Relaxed structures from a DFT study of interstitial O near the interface of SiO2 on Si3N4

They can include metastable forms and reference structures, such as a clean host or a free molecule. Learned potentials proposed many of the starting structures, and made any amorphous part.

A periodic cell (H11N81O76Si97, charge -2), relaxed in r2SCAN:
265
Lattice="11.3 0 0 0 11.3 0 0.0291 0.0511 25.4063" pbc="T T T"
O 6.306 10.149 0.131
Si 6.872 8.627 0.239
N 1.797 6.475 0.335
Si 3.214 9.736 0.299
O 10.499 10.594 0.316
O 8.983 5.922 0.369
N 10.719 7.865 0.416
Si 9.629 2.256 0.685
O 4.988 5.937 0.798
N 4.188 8.374 0.81
O 11.086 2.947 0.915
N 1.673 9.273 0.862
Si 1.153 2.012 1.052
Si 6.117 4.813 1.095
N 3.78 11.153 1.072
N 8.308 3.11 1.29
Si 3.476 3.83 1.316
Si 5.512 10.923 1.274
Si 10.01 6.622 1.41
N 6.27 1.053 1.602
O 2.561 2.534 1.653
N 5.086 3.522 1.722
N 9.259 0.872 1.823
N 6.634 7.971 1.824
Si 10.618 11.13 1.884
N 11.204 5.506 1.987
Si 1.526 6.136 1.958
Si 7.776 1.608 2.076
N 0.672 0.885 2.211
N 2.711 4.96 2.322
N 7.111 5.291 2.433
Si 5.036 8.423 2.375
Si 1.308 9.195 2.567
Si 5.519 2.164 2.721
Si 8.042 3.903 2.81
N 10.982 9.767 2.84
N 5.211 10.065 2.788
N 9.159 7.114 2.897
Si 3.757 11.028 2.876
Si 7.403 6.935 2.959
H 10.269 9.056 2.963
N 1.482 7.544 3.064
N 7.075 2.556 3.408
Si 10.987 4.615 3.449
H 3.631 6.899 3.48
N 2.385 10.19 3.49
N 4.308 1.271 3.613
N 0.886 3.424 3.727
N 9.501 3.845 3.73
N 4.421 7.49 3.687
Si 0.711 1.693 3.84
Si 2.391 4.244 3.847
H 9.729 1.861 4.134
N 10.475 1.269 4.463
Si 9.672 6.715 4.541
N 11.177 5.992 4.625
N 6.842 7.383 4.579
N 2.438 5.674 4.717
Si 1.358 6.921 4.727
N 1.974 1.139 4.887
N 3.446 3.525 4.976
Si 3.537 1.861 5.104
N 8.451 5.546 5.11
Si 1.906 10.71 5.099
H 7.44 2.436 5.234
Si 5.258 7.209 5.168
Si 9.05 4.012 5.468
N 0.347 10.402 5.668
Si 10.309 0.308 5.82
N 9.287 7.77 5.845
Si 7.804 6.843 5.927
N 8.113 2.683 5.965
Si 3.323 4.988 5.96
N 4.888 5.658 6.008
N 1.862 7.699 6.204
N 3.11 10.129 6.19
H 5.599 10.696 6.245
N 8.953 10.661 6.286
H 10.874 4.989 6.401
N 4.22 1.522 6.645
N 5.086 8.275 6.553
N 10.194 4.285 6.659
Si 3.372 8.522 6.8
Si 9.331 9.067 6.912
Si 4.356 11.107 6.895
N 2.282 5.156 7.35
N 10.771 0.829 7.35
Si 5.821 5.249 7.427
N 7.02 6.546 7.393
Si 0.388 10.621 7.389
Si 7.517 2.455 7.568
N 6.11 3.529 7.61
Si 1.831 6.778 7.74
N 7.73 9.14 7.758
Si 8.042 10.881 7.785
N 6.845 0.832 7.882
Si 6.35 8.13 7.87
N 10.795 9.257 7.942
N 1.663 0.167 8.143
Si 4.714 2.54 8.064
N 0.629 3.113 8.234
Si 10.294 3.739 8.249
N 3.182 7.663 8.306
Si 0.567 1.45 8.5
N 8.966 2.67 8.527
Si 1.984 4.031 8.616
N 4.293 10.771 8.592
N 4.923 5.522 8.832
N 3.319 3.093 8.851
N 0.585 6.935 8.926
Si 5.688 0.334 9.19
N 8.921 11.145 9.232
Si 0.277 8.598 9.316
Si 4.305 6.987 9.439
Si 2.666 10.93 9.419
N 5.623 8.115 9.462
N 5.17 1.847 9.637
N 10.232 4.836 9.566
H 5.226 4.919 9.588
Si 9.437 1.455 9.691
N 1.727 9.511 9.87
N 11.131 1.328 10.062
N 1.713 4.819 10.13
H 9.423 4.721 10.159
Si 0.25 5.721 10.189
N 6.457 10.607 10.275
Si 3.628 2.232 10.388
N 2.62 0.886 10.567
Si 8.026 11.158 10.692
Si 5.832 9.118 10.845
N 10.899 8.695 10.882
N 8.338 1.555 10.99
N 3.851 6.473 11.018
H 8.791 7.06 10.997
Si 2.92 4.984 11.327
Si 1.156 9.278 11.484
Si 0.621 1.077 11.625
N 3.723 3.482 11.641
Si 9.963 7.548 11.741
N 11.147 6.244 11.813
O 6.976 8.699 11.948
N 4.421 9.148 11.894
Si 3.721 7.615 12.302
N 0.914 10.716 12.298
N 8.592 10.738 12.264
N 2.008 8.011 12.397
Si 8.901 1.169 12.569
N 10.497 1.543 12.675
O 1.45 2.043 12.65
O 2.209 5.403 12.744
Si 1.129 6.606 12.917
O 5.584 4.669 12.979
Si 7.34 9.919 13.01
N 5.992 11.031 13.041
Si 4.422 3.514 13.256
N 9.58 8.156 13.299
Si 4.526 10.21 13.309
H 10.111 9.007 13.474
O 3.235 11.119 13.555
O 7.822 1.666 13.697
O 5.199 2.174 13.659
N 4.626 7.011 13.745
Si 1.649 10.841 13.823
Si 5.978 5.917 13.922
O 7.432 6.713 13.906
Si 6.337 1.113 13.987
Si 0.228 2.009 13.962
O 0.794 6.889 14.495
Si 8.38 7.932 14.498
O 0.883 3.397 14.611
O 3.491 3.804 14.6
O 0.935 0.657 14.705
N 7.501 9.409 14.653
O 1.473 9.467 14.678
N 4.784 9.498 14.898
O 10.232 2.067 15.098
Si 4.464 7.875 15.231
O 6.171 5.143 15.353
Si 1.484 8.052 15.421
O 6.266 0.482 15.502
Si 2.184 3.43 15.529
Si 6.21 10.141 15.632
O 2.991 7.604 15.814
O 9.097 7.781 15.943
O 2.424 1.986 16.315
O 5.579 7.383 16.342
Si 10.263 2.011 16.665
O 1.7 4.537 16.691
Si 6.319 5.976 16.72
O 10.521 5.843 16.825
O 0.788 8.263 16.869
O 8.767 1.621 17.14
Si 9.3 6.812 17.213
Si 1.656 0.94 17.342
O 0.054 0.986 17.303
O 7.82 6.12 17.332
O 6.118 9.914 17.257
O 10.649 3.391 17.416
Si 0.236 4.719 17.411
O 1.966 10.606 17.464
O 5.484 5.151 17.796
Si 1.209 9.288 18.061
O 4.681 2.797 18.371
Si 7.998 1.794 18.519
O 7.273 3.245 18.635
O 9.646 7.542 18.645
Si 5.84 10.772 18.605
O 6.876 0.677 18.673
O 11.094 9.734 18.735
O 4.395 0.175 18.777
O 2.242 1.548 18.753
Si 5.799 3.906 18.752
O 0.44 5.143 18.958
Si 3.807 1.649 19.114
O 2.073 8.418 19.179
Si 9.982 8.867 19.524
O 9.055 1.5 19.709
O 8.569 9.605 19.784
O 6.033 9.85 19.942
O 5.713 4.6 20.211
O 3.823 6.575 20.196
Si 0.693 5.002 20.525
Si 2.489 7.489 20.455
O 3.906 2.14 20.66
O 1.793 3.828 20.724
Si 7.37 9.853 20.855
O 1.312 6.46 20.953
O 10.608 8.754 21.04
Si 4.81 5.618 21.078
Si 8.962 0.998 21.235
O 10.629 4.582 21.359
Si 3.098 3.26 21.49
O 7.661 11.332 21.511
O 10.235 0.076 21.619
O 2.883 8.471 21.703
O 8.942 2.412 22.041
O 3.938 4.569 21.97
O 5.77 6.541 21.979
O 7.272 8.71 22.011
Si 10.836 9.964 22.123
O 1.114 10.273 22.369
Si 10.02 3.549 22.484
O 2.638 2.462 22.798
Si 6.801 7.402 22.868
Si 2.187 9.209 22.949
O 11.261 2.668 23.011
O 8.077 6.472 23.271
O 10.131 9.459 23.487
Si 1.39 2.926 23.677
O 9.31 4.309 23.733
O 1.433 4.609 23.758
O 1.276 8.143 23.777
O 3.673 6.549 23.999
O 3.222 9.827 24.051
Si 8.314 5.365 24.447
N 6.108 7.787 24.39
Si 2.535 5.501 24.57
H 9.522 1.812 24.725
O 1.501 1.86 24.897
O 6.9 4.772 25.025
Si 4.697 7.173 25.132
Si 9.962 9.271 25.078
O 3.363 4.239 25.171
O 8.442 8.888 25.338
Si 1.075 7.992 25.371

A periodic cell (H11N81O76Si97), relaxed in r2SCAN:
265
Lattice="11.3 0 0 0 11.3 0 0.0291 0.0511 25.4063" pbc="T T T"
O 6.299 10.149 0.132
Si 6.865 8.628 0.238
N 1.792 6.475 0.334
Si 3.208 9.739 0.3
O 10.499 10.592 0.315
O 8.997 5.902 0.36
N 10.715 7.867 0.42
Si 9.629 2.259 0.68
O 4.986 5.932 0.789
N 4.181 8.373 0.809
O 11.081 2.953 0.931
N 1.668 9.273 0.867
Si 1.15 2.019 1.049
Si 6.12 4.81 1.079
N 3.772 11.155 1.08
N 8.3 3.105 1.282
Si 3.475 3.834 1.316
Si 5.506 10.921 1.275
Si 10.008 6.618 1.402
N 6.264 1.049 1.609
O 2.555 2.541 1.659
N 5.085 3.521 1.72
N 9.26 0.874 1.82
N 6.625 7.972 1.825
Si 10.617 11.13 1.878
N 11.205 5.51 1.991
Si 1.527 6.136 1.956
Si 7.773 1.603 2.069
N 0.674 0.885 2.211
N 2.716 4.967 2.332
N 7.108 5.291 2.426
Si 5.027 8.423 2.37
Si 1.301 9.195 2.567
Si 5.516 2.166 2.72
Si 8.037 3.901 2.795
N 10.978 9.773 2.848
N 5.204 10.063 2.794
Si 7.396 6.933 2.948
N 9.152 7.112 2.894
H 10.265 9.056 2.942
Si 3.753 11.027 2.877
N 1.478 7.546 3.069
N 7.075 2.555 3.408
Si 10.984 4.615 3.443
H 3.626 6.891 3.47
N 2.381 10.186 3.501
N 4.303 1.273 3.626
N 0.883 3.427 3.736
N 9.495 3.846 3.726
N 4.407 7.491 3.687
Si 0.71 1.696 3.826
Si 2.387 4.247 3.848
H 9.721 1.85 4.083
N 10.467 1.279 4.446
Si 9.664 6.718 4.531
N 11.168 5.995 4.633
N 6.833 7.38 4.581
N 2.423 5.673 4.732
Si 1.347 6.922 4.72
N 1.959 1.14 4.902
N 3.436 3.526 4.994
Si 3.525 1.863 5.104
N 8.447 5.548 5.114
Si 1.897 10.712 5.091
H 7.422 2.454 5.202
Si 5.248 7.208 5.156
Si 9.042 4.012 5.449
N 0.331 10.398 5.665
Si 10.29 0.303 5.778
N 9.277 7.772 5.85
Si 7.795 6.84 5.922
N 8.079 2.699 5.954
Si 3.312 4.99 5.963
N 4.875 5.664 6.02
N 1.854 7.702 6.212
N 3.087 10.139 6.221
N 8.93 10.671 6.271
H 10.877 4.979 6.355
H 5.571 10.676 6.386
N 10.196 4.284 6.641
N 5.073 8.272 6.556
N 4.186 1.53 6.677
Si 3.361 8.522 6.793
Si 9.309 9.074 6.901
Si 4.301 11.124 6.95
N 10.748 0.847 7.311
N 2.28 5.173 7.374
Si 5.803 5.265 7.43
N 7.015 6.548 7.399
Si 0.367 10.629 7.372
Si 7.485 2.482 7.546
N 6.079 3.538 7.644
Si 1.828 6.797 7.745
Si 7.996 10.891 7.745
N 7.708 9.155 7.752
N 6.813 0.863 7.911
Si 6.339 8.13 7.851
N 10.775 9.281 7.961
N 1.645 0.192 8.132
Si 4.689 2.546 8.08
Si 10.273 3.786 8.236
N 0.606 3.146 8.27
N 3.172 7.691 8.325
Si 0.549 1.482 8.412
N 8.944 2.71 8.502
Si 1.971 4.061 8.632
N 4.238 10.83 8.679
N 4.911 5.538 8.847
N 3.288 3.097 8.877
N 0.594 6.959 8.958
Si 5.678 0.364 9.226
N 8.899 11.164 9.182
Si 0.258 8.616 9.324
Si 4.301 7.009 9.44
Si 2.613 10.962 9.421
N 5.628 8.136 9.464
Si 9.424 1.464 9.59
N 10.237 4.849 9.584
H 5.272 4.972 9.607
N 5.114 1.853 9.701
N 1.711 9.555 9.891
N 11.108 1.267 9.982
H 9.369 4.855 10.099
N 1.715 4.825 10.169
Si 0.255 5.737 10.209
N 6.485 10.641 10.29
Si 3.584 2.293 10.41
N 2.436 0.989 10.629
Si 8.07 11.175 10.667
Si 5.894 9.131 10.83
N 10.919 8.706 10.915
N 8.435 1.579 10.974
N 3.869 6.491 11.036
H 8.813 7.064 11.03
Si 0.689 0.886 11.389
Si 2.93 5.015 11.359
Si 1.191 9.24 11.5
N 3.674 3.47 11.709
N 11.174 6.257 11.843
Si 9.986 7.55 11.77
O 7.06 8.738 11.931
N 4.484 9.177 11.909
N 8.745 10.752 12.215
Si 3.763 7.632 12.32
N 0.994 10.707 12.303
N 2.05 8.018 12.407
Si 9.095 1.173 12.477
N 10.774 1.628 12.602
O 2.232 5.414 12.79
O 5.593 4.718 12.946
Si 1.159 6.624 12.94
Si 7.5 9.928 12.999
N 6.146 11.068 13.019
Si 4.511 3.506 13.266
N 9.608 8.159 13.327
Si 4.729 10.194 13.296
O 2.683 1.063 13.455
O 5.429 2.232 13.604
H 10.205 8.948 13.561
O 8.072 1.626 13.684
N 4.651 7.038 13.754
O 3.366 11.073 13.823
Si 6.004 5.942 13.918
O 7.448 6.747 13.902
Si 1.603 10.935 13.882
Si 6.539 1.148 13.966
Si 11.309 1.91 14.185
O 1.183 3.013 14.182
O 0.833 6.935 14.51
Si 8.417 7.928 14.531
O 3.588 3.721 14.63
N 7.601 9.447 14.657
O 1.532 9.511 14.668
O 0.542 0.479 14.761
N 4.904 9.515 14.872
Si 4.518 7.902 15.244
O 10.209 2.379 15.256
O 6.193 5.148 15.332
Si 2.232 3.229 15.409
Si 1.523 8.101 15.435
O 6.406 0.522 15.474
Si 6.319 10.185 15.645
O 3.04 7.684 15.826
O 9.112 7.756 15.975
O 2.39 1.805 16.229
O 5.631 7.393 16.334
O 1.492 4.288 16.457
Si 6.332 5.961 16.72
Si 10.2 2.066 16.842
O 10.516 5.793 16.819
O 0.795 8.269 16.861
O 8.71 1.577 17.157
Si 9.306 6.774 17.242
O 0.036 1.028 17.317
O 7.828 6.081 17.336
O 6.15 9.955 17.25
Si 1.639 0.905 17.397
Si 0.206 4.662 17.421
O 1.921 10.589 17.506
O 10.525 3.407 17.657
O 5.458 5.142 17.761
Si 1.179 9.256 18.101
O 4.664 2.796 18.356
Si 7.947 1.794 18.553
O 7.255 3.258 18.612
Si 5.811 10.771 18.623
O 4.353 0.162 18.748
O 6.808 0.706 18.712
O 2.24 1.594 18.741
Si 5.777 3.913 18.744
O 9.661 7.489 18.668
O 11.053 9.706 18.732
O 0.63 5.145 18.892
Si 3.81 1.649 19.123
O 2.054 8.396 19.192
Si 9.956 8.835 19.547
O 9.035 1.487 19.699
O 8.533 9.562 19.768
O 6.008 9.841 19.942
O 5.704 4.612 20.191
O 3.814 6.563 20.206
Si 0.735 4.982 20.498
Si 2.485 7.475 20.479
O 3.926 2.12 20.665
O 1.831 3.811 20.718
Si 7.351 9.841 20.857
O 1.303 6.446 20.958
Si 4.812 5.616 21.09
O 10.591 8.739 21.051
Si 8.956 0.989 21.235
O 10.643 4.546 21.27
Si 3.123 3.244 21.507
O 7.652 11.324 21.492
O 10.228 0.062 21.598
O 2.878 8.469 21.71
O 8.945 2.409 22.021
O 3.965 4.551 21.982
O 5.776 6.538 21.977
O 7.258 8.711 22.014
Si 10.827 9.958 22.128
Si 10.031 3.55 22.443
O 1.106 10.268 22.358
O 2.648 2.448 22.806
Si 6.798 7.401 22.875
O 11.271 2.674 22.976
Si 2.18 9.213 22.954
O 8.082 6.486 23.271
O 10.117 9.463 23.489
Si 1.39 2.927 23.668
O 9.324 4.327 23.684
O 1.436 4.61 23.741
O 1.267 8.149 23.779
O 3.666 6.549 23.994
O 3.213 9.834 24.053
Si 8.324 5.362 24.43
N 6.102 7.788 24.391
Si 2.529 5.502 24.565
H 9.535 1.822 24.716
O 1.484 1.867 24.894
O 6.909 4.771 25.012
Si 4.69 7.172 25.128
Si 9.955 9.27 25.08
O 3.351 4.24 25.173
O 8.437 8.884 25.349
Si 1.07 7.993 25.372

A periodic cell (H11N81O76Si97, charge -1, net moment 1 μB), relaxed in r2SCAN:
265
Lattice="11.3 0 0 0 11.3 0 0.0291 0.0511 25.4063" pbc="T T T"
O 6.307 10.134 0.139
N 1.793 6.462 0.346
Si 6.871 8.613 0.256
Si 3.215 9.721 0.312
O 10.5 10.58 0.327
O 8.989 5.909 0.38
N 10.72 7.854 0.43
Si 9.632 2.249 0.691
O 4.99 5.919 0.798
N 4.187 8.358 0.823
O 11.087 2.943 0.928
N 1.672 9.258 0.871
Si 1.152 2.006 1.056
Si 6.123 4.798 1.095
N 3.779 11.142 1.078
N 8.306 3.099 1.291
Si 3.477 3.822 1.324
Si 5.512 10.909 1.279
Si 10.009 6.611 1.425
N 6.267 1.04 1.603
O 2.56 2.526 1.66
N 5.087 3.509 1.724
N 9.261 0.863 1.827
N 6.631 7.957 1.84
Si 10.619 11.119 1.892
N 11.203 5.496 2.004
Si 1.525 6.123 1.971
Si 7.773 1.596 2.073
N 0.672 0.875 2.214
N 2.713 4.951 2.336
N 7.111 5.278 2.439
Si 5.034 8.41 2.388
Si 1.306 9.179 2.576
Si 5.516 2.151 2.723
Si 8.042 3.889 2.811
N 5.209 10.054 2.795
N 9.156 7.105 2.911
N 10.983 9.759 2.856
Si 3.757 11.018 2.878
Si 7.4 6.92 2.973
H 10.269 9.047 2.969
N 1.48 7.53 3.083
N 7.073 2.542 3.405
Si 10.982 4.601 3.463
H 3.623 6.891 3.492
N 2.386 10.177 3.491
N 4.305 1.259 3.62
N 0.882 3.409 3.737
N 9.495 3.83 3.743
N 4.415 7.479 3.702
Si 0.709 1.679 3.839
Si 2.387 4.228 3.854
H 9.716 1.813 4.132
N 10.477 1.245 4.469
N 11.168 5.977 4.644
Si 9.665 6.704 4.554
N 6.837 7.371 4.597
N 2.421 5.647 4.741
Si 1.351 6.901 4.743
N 1.966 1.122 4.891
N 3.448 3.508 4.979
Si 3.528 1.848 5.11
N 8.441 5.54 5.114
Si 1.914 10.692 5.095
H 7.405 2.455 5.194
Si 5.253 7.197 5.181
Si 9.028 4.005 5.471
N 0.369 10.377 5.7
Si 10.328 0.271 5.815
Si 7.795 6.825 5.948
N 9.286 7.748 5.875
N 8.05 2.7 5.953
Si 3.316 4.957 5.973
N 4.866 5.656 6.036
H 5.612 10.728 6.002
N 1.869 7.661 6.233
N 3.101 10.104 6.199
N 8.962 10.644 6.287
H 10.852 4.977 6.405
N 5.091 8.275 6.563
N 4.188 1.496 6.659
N 10.165 4.283 6.675
Si 3.376 8.497 6.814
Si 4.425 11.078 6.785
Si 9.337 9.055 6.927
N 10.8 0.82 7.335
N 2.303 5.094 7.393
N 7.002 6.516 7.415
Si 0.425 10.624 7.421
Si 7.431 2.447 7.534
Si 5.785 5.225 7.453
N 6.017 3.496 7.629
Si 7.996 10.862 7.743
N 6.801 0.807 7.842
Si 1.855 6.73 7.758
N 7.72 9.122 7.75
Si 6.344 8.111 7.882
N 10.805 9.267 7.967
Si 4.618 2.489 8.136
N 1.681 0.186 8.261
N 0.559 3.131 8.311
Si 10.234 3.762 8.27
N 3.208 7.617 8.32
Si 0.539 1.463 8.495
N 8.892 2.689 8.493
N 4.401 10.65 8.455
Si 1.952 3.998 8.68
N 4.903 5.48 8.883
N 0.585 6.911 8.929
N 3.172 2.918 8.956
Si 5.667 0.317 9.188
N 8.849 11.148 9.2
Si 0.302 8.571 9.303
Si 2.834 10.757 9.319
Si 4.323 6.966 9.475
N 5.644 8.092 9.499
Si 9.348 1.454 9.598
N 10.219 4.826 9.618
H 5.246 4.886 9.631
N 5.13 1.814 9.664
N 1.804 9.434 9.826
N 10.998 1.244 9.995
H 9.351 4.883 10.129
N 1.737 4.846 10.173
Si 0.257 5.717 10.211
N 6.455 10.612 10.298
N 3.397 0.41 10.631
Si 3.413 2.144 10.571
Si 8.018 11.168 10.687
N 10.953 8.742 10.886
Si 5.871 9.116 10.868
N 8.353 1.581 10.979
H 8.829 7.136 11.005
N 3.873 6.491 11.068
O 1.79 2.061 11.307
Si 2.953 4.996 11.371
Si 1.22 9.313 11.436
Si 0.49 1.124 11.484
N 3.809 3.52 11.703
N 11.171 6.289 11.825
Si 10.006 7.604 11.752
N 4.488 9.151 11.949
O 7.048 8.746 11.966
N 0.991 10.833 12.182
Si 3.759 7.639 12.341
N 8.668 10.789 12.263
N 2.041 8.078 12.426
Si 8.961 1.216 12.515
N 10.609 1.702 12.671
O 2.228 5.449 12.781
Si 1.154 6.658 12.919
O 5.683 4.741 13.007
Si 7.41 9.962 13.028
N 6.06 11.084 13.064
Si 4.544 3.574 13.268
N 9.63 8.203 13.319
Si 4.582 10.261 13.316
H 10.199 9.018 13.53
O 3.238 11.128 13.592
O 7.958 1.686 13.717
O 5.337 2.249 13.699
N 4.65 7.047 13.797
Si 1.648 10.835 13.757
O 7.476 6.778 13.932
Si 6.445 1.157 14.009
Si 6.027 5.988 13.963
Si 0.035 1.993 14.162
O 1.116 3.185 14.229
O 0.799 6.919 14.499
Si 8.437 7.976 14.525
O 0.862 0.661 14.582
O 3.572 3.81 14.62
O 1.351 9.513 14.642
N 7.573 9.464 14.678
N 4.846 9.562 14.912
O 10.217 2.277 15.275
Si 4.482 7.947 15.259
Si 2.222 3.347 15.413
O 6.212 5.214 15.391
Si 1.458 8.102 15.412
O 6.369 0.534 15.523
Si 6.276 10.193 15.653
O 2.982 7.736 15.796
O 9.147 7.79 15.969
O 2.406 1.909 16.223
O 5.549 7.433 16.402
O 1.52 4.393 16.503
Si 6.305 6.033 16.77
Si 10.24 2.021 16.856
O 10.455 5.772 16.853
O 0.768 8.282 16.865
O 8.752 1.555 17.207
Si 1.693 0.918 17.344
O 0.084 0.965 17.265
Si 9.298 6.825 17.25
O 6.17 9.961 17.274
Si 0.2 4.684 17.438
O 7.796 6.199 17.395
O 1.976 10.592 17.465
O 10.607 3.361 17.655
O 5.47 5.166 17.811
Si 1.209 9.276 18.08
O 4.701 2.796 18.369
Si 7.97 1.798 18.585
O 7.286 3.268 18.628
Si 5.837 10.774 18.637
O 2.268 1.589 18.712
O 9.697 7.541 18.668
O 4.377 0.164 18.774
O 6.827 0.716 18.755
Si 5.804 3.92 18.762
O 11.103 9.75 18.75
O 0.583 5.174 18.921
Si 3.829 1.653 19.121
O 2.076 8.401 19.178
Si 9.996 8.877 19.552
O 9.052 1.5 19.742
O 8.571 9.599 19.794
O 6.036 9.844 19.96
O 5.721 4.599 20.222
O 3.826 6.568 20.208
Si 0.725 4.999 20.516
Si 2.495 7.484 20.471
O 3.915 2.132 20.663
O 1.817 3.82 20.719
Si 7.375 9.846 20.877
O 1.315 6.458 20.966
Si 4.817 5.617 21.096
O 10.624 8.762 21.058
Si 8.964 0.996 21.275
O 10.641 4.563 21.306
Si 3.113 3.252 21.505
O 7.665 11.325 21.531
O 10.241 0.076 21.642
O 2.88 8.477 21.706
O 3.953 4.559 21.982
O 5.777 6.542 21.987
O 7.279 8.704 22.025
O 8.943 2.418 22.058
Si 10.844 9.966 22.153
O 1.121 10.275 22.394
Si 10.035 3.557 22.472
O 2.647 2.451 22.804
Si 6.806 7.397 22.886
O 11.276 2.672 22.988
Si 2.19 9.203 22.966
O 8.085 6.472 23.28
O 10.127 9.45 23.502
Si 1.396 2.923 23.68
O 9.339 4.329 23.719
O 1.439 4.606 23.75
O 1.277 8.133 23.785
O 3.671 6.541 24.006
O 3.229 9.812 24.063
N 6.108 7.776 24.403
Si 8.326 5.36 24.452
Si 2.534 5.494 24.579
H 9.533 1.811 24.727
O 1.493 1.857 24.899
O 6.912 4.761 25.024
Si 4.697 7.161 25.142
Si 9.96 9.257 25.095
O 3.354 4.229 25.179
Si 1.074 7.979 25.38
O 8.441 8.87 25.354
